Relaxed crystal structures

BiInN2 (Pnma), relaxed in r2SCAN+rVV10:
{"group": "Pnma", "cell": {"a": 5.525, "b": 3.54, "c": 13.9}, "sites": [["In", "4c", 0.7349, 0.75, 0.1786], ["Bi", "4c", 0.2352, 0.25, 0.0768], ["N", "4c", 0.6142, 0.25, 0.1079], ["N", "4c", 0.132, 0.75, 0.1712]]}

BiInS2 (P63/mcm), relaxed in r2SCAN+rVV10:
{"group": "P6_3/mcm", "cell": {"a": 6.561, "c": 16.813}, "sites": [["Bi", "6g", 0.2803, 0, 0.25], ["In", "2b", 0, 0, 0], ["In", "4d", "1/3", "2/3", 0], ["S", "12k", 0.3311, 0, 0.0852]]}

BiInS2 (C2/m), relaxed in r2SCAN+rVV10:
{"group": "C2/m", "cell": {"a": 13.063, "b": 7.52, "c": 8.509, "beta": 100.14}, "sites": [["Bi", "4g", 0, 0.2388, 0], ["Bi", "4i", 0.302, 0, 0.0056], ["In", "2c", 0, 0, 0.5], ["In", "2d", 0, 0.5, 0.5], ["In", "4f", 0.25, 0.25, 0.5], ["S", "4i", 0.1915, 0, 0.6707], ["S", "4i", 0.3174, 0, 0.3239], ["S", "8j", 0.063, 0.2484, 0.3281]]}

BiInS2 (Pnma), no spin, relaxed in r2SCAN+rVV10:
{"group": "Pnma", "cell": {"a": 5.511, "b": 4.116, "c": 18.945}, "sites": [["In", "4c", 0.3929, 0.75, 0.1816], ["Bi", "4c", 0.9185, 0.25, 0.0556], ["S", "4c", 0.3694, 0.25, 0.1009], ["S", "4c", 0.8656, 0.75, 0.1899]]}

BiInS2 (Cmcm), relaxed in r2SCAN+rVV10:
{"group": "Cmcm", "cell": {"a": 5.456, "b": 18.643, "c": 3.878}, "sites": [["Bi", "4c", 0, 0.0625, 0.25], ["In", "4c", 0, 0.308, 0.25], ["S", "4c", 0, 0.5962, 0.25], ["S", "4c", 0, 0.7883, 0.25]]}

BiInO2 (Cmcm), relaxed in r2SCAN+rVV10:
{"group": "Cmcm", "cell": {"a": 4.188, "b": 20.027, "c": 3.319}, "sites": [["Bi", "4c", 0, 0.0699, 0.25], ["In", "4c", 0, 0.3, 0.25], ["O", "4c", 0, 0.6291, 0.25], ["O", "4c", 0, 0.7746, 0.25]]}

Pt2InBi (P-6m2), relaxed in r2SCAN+rVV10:
{"group": "P-6m2", "cell": {"a": 4.225, "c": 5.498}, "sites": [["Pt", "2g", 0, 0, 0.2446], ["In", "1c", "1/3", "2/3", 0], ["Bi", "1f", "2/3", "1/3", 0.5]]}

BiInS2 (I-42d), relaxed in r2SCAN+rVV10:
{"group": "I-42d", "cell": {"a": 5.312, "c": 34.343}, "sites": [["In", "4a", 0, 0, 0], ["In", "4b", 0, 0, 0.5], ["Bi", "8d", 0.1877, 0.25, 0.125], ["S", "16e", 0.2488, 0.249, 0.0453]]}

BiInSe2 (C2), relaxed in r2SCAN+rVV10:
{"group": "C2", "cell": {"a": 10.943, "b": 10.667, "c": 9.5, "beta": 114.94}, "sites": [["In", "2a", 0, 0, 0], ["In", "2a", 0, 0.3468, 0], ["In", "4c", 0.3039, 0.216, 0.0006], ["Bi", "2b", 0, 0.2635, 0.5], ["Bi", "2b", 0, 0.8551, 0.5], ["Bi", "4c", 0.2174, 0.0565, 0.5414], ["Se", "4c", 0.1768, 0.1611, 0.1792], ["Se", "4c", 1.0218, 0.8212, 0.2023], ["Se", "4c", 0.8771, 0.3665, 0.1913], ["Se", "4c", 0.7133, 0.0132, 0.1532]]}

BiInSe2 (C2), relaxed in r2SCAN:
{"group": "C2", "cell": {"a": 11.32, "b": 10.699, "c": 9.624, "beta": 115.65}, "sites": [["In", "2a", 0, 0, 0], ["In", "2a", 0, 0.3459, 0], ["In", "4c", 0.2988, 0.2171, 0.0035], ["Bi", "2b", 0, 0.2669, 0.5], ["Bi", "2b", 0, 0.8605, 0.5], ["Bi", "4c", 0.2111, 0.0606, 0.5438], ["Se", "4c", 0.1753, 0.1603, 0.1765], ["Se", "4c", 0.012, 0.826, 0.1996], ["Se", "4c", 0.8813, 0.3639, 0.1895], ["Se", "4c", 0.7061, 0.0178, 0.1508]]}

BiInS2 (P63/mmc), relaxed in r2SCAN+rVV10:
{"group": "P6_3/mmc", "cell": {"a": 3.726, "c": 16.874}, "sites": [["In", "2a", 0, 0, 0], ["Bi", "2c", "1/3", "2/3", 0.25], ["S", "4f", "1/3", "2/3", 0.0864]]}

BiInS2 (P63/mcm), relaxed in PBEsol:
{"group": "P6_3/mcm", "cell": {"a": 6.538, "c": 16.746}, "sites": [["Bi", "6g", 0.2836, 0, 0.25], ["In", "2b", 0, 0, 0], ["In", "4d", "1/3", "2/3", 0], ["S", "12k", 0.331, 0, 0.0856]]}
